Relaxed crystal structures

AsTeSe2 (P1), relaxed in vdW-DF-cx:
{"group": "P1", "cell": {"a": 4.382, "b": 6.308, "c": 9.002, "alpha": 84.22, "beta": 104.04, "gamma": 110.11}, "sites": [["As", "1a", 0, 0, 0], ["As", "1a", 0.4767, 0.5221, 0.7694], ["Te", "1a", 0.1893, 0.0048, 0.4441], ["Te", "1a", 0.2688, 0.6205, 0.3574], ["Se", "1a", -0.0276, 0.3785, 0.571], ["Se", "1a", 0.1925, 0.4081, -0.0163], ["Se", "1a", 0.4853, 0.9159, 0.7861], ["Se", "1a", 0.7171, 1.0338, 0.1987]]}

AsSe2S (P1), relaxed in vdW-DF-cx:
{"group": "P1", "cell": {"a": 4.313, "b": 5.798, "c": 9.413, "alpha": 78.91, "beta": 108.64, "gamma": 109.92}, "sites": [["As", "1a", 0, 0, 0], ["As", "1a", 0.5231, 0.4427, 0.7622], ["S", "1a", 0.2127, -0.0374, 0.395], ["S", "1a", 0.2509, 0.624, 0.3898], ["Se", "1a", -0.0122, 0.3578, 0.5573], ["Se", "1a", 0.3115, 0.4357, -0.0229], ["Se", "1a", 0.4937, 1.0084, 0.7863], ["Se", "1a", 0.783, 1.0463, 0.1996]]}

AsSe2S (P1), relaxed in r2SCAN:
{"group": "P1", "cell": {"a": 4.918, "b": 5.886, "c": 9.476, "alpha": 78.56, "beta": 109.71, "gamma": 104.02}, "sites": [["As", "1a", 0, 0, 0], ["As", "1a", 0.4759, 0.4295, 0.7931], ["S", "1a", 0.2496, -0.0632, 0.3887], ["S", "1a", 0.261, 0.5884, 0.4095], ["Se", "1a", 0.037, 0.3895, 0.5774], ["Se", "1a", 0.2681, 0.4, -0.0062], ["Se", "1a", 0.5457, 1.0329, 0.8008], ["Se", "1a", 0.8403, 1.0125, 0.2124]]}

AsTeS2 (P1), relaxed in vdW-DF-cx:
{"group": "P1", "cell": {"a": 4.506, "b": 6.256, "c": 8.683, "alpha": 84.25, "beta": 105.09, "gamma": 113.57}, "sites": [["As", "1a", 0, 0, 0], ["As", "1a", 0.4554, 0.5134, 0.778], ["Te", "1a", 0.1944, 0.0127, 0.4294], ["Te", "1a", 0.2447, 0.6086, 0.3638], ["S", "1a", -0.0204, 0.3925, 0.578], ["S", "1a", 0.1781, 0.3957, -0.0193], ["S", "1a", 0.5144, 0.8964, 0.7962], ["S", "1a", 0.7387, 1.0037, 0.1941]]}

SbTeSe2 (P1), relaxed in vdW-DF-cx:
{"group": "P1", "cell": {"a": 4.441, "b": 6.276, "c": 9.219, "alpha": 82.41, "beta": 103.94, "gamma": 108.29}, "sites": [["Sb", "1a", 0, 0, 0], ["Sb", "1a", 0.5002, 0.548, 0.7435], ["Te", "1a", 0.1755, 0.0392, 0.4445], ["Te", "1a", 0.289, 0.6725, 0.3477], ["Se", "1a", -0.0401, 0.4008, 0.5452], ["Se", "1a", 0.2172, 0.4379, -0.0246], ["Se", "1a", 0.4616, 0.9657, 0.7723], ["Se", "1a", 0.7156, 1.0876, 0.2011]]}

SbTeS2 (P1), relaxed in vdW-DF-cx:
{"group": "P1", "cell": {"a": 4.437, "b": 6.187, "c": 8.803, "alpha": 82.97, "beta": 104.54, "gamma": 109.49}, "sites": [["Sb", "1a", 0, 0, 0], ["Sb", "1a", 0.4808, 0.5365, 0.7499], ["Te", "1a", 0.1646, 0.0266, 0.441], ["Te", "1a", 0.2671, 0.6462, 0.3509], ["S", "1a", -0.0354, 0.3981, 0.5499], ["S", "1a", 0.2065, 0.4219, -0.0232], ["S", "1a", 0.4813, 0.9447, 0.7774], ["S", "1a", 0.7182, 1.0499, 0.2021]]}
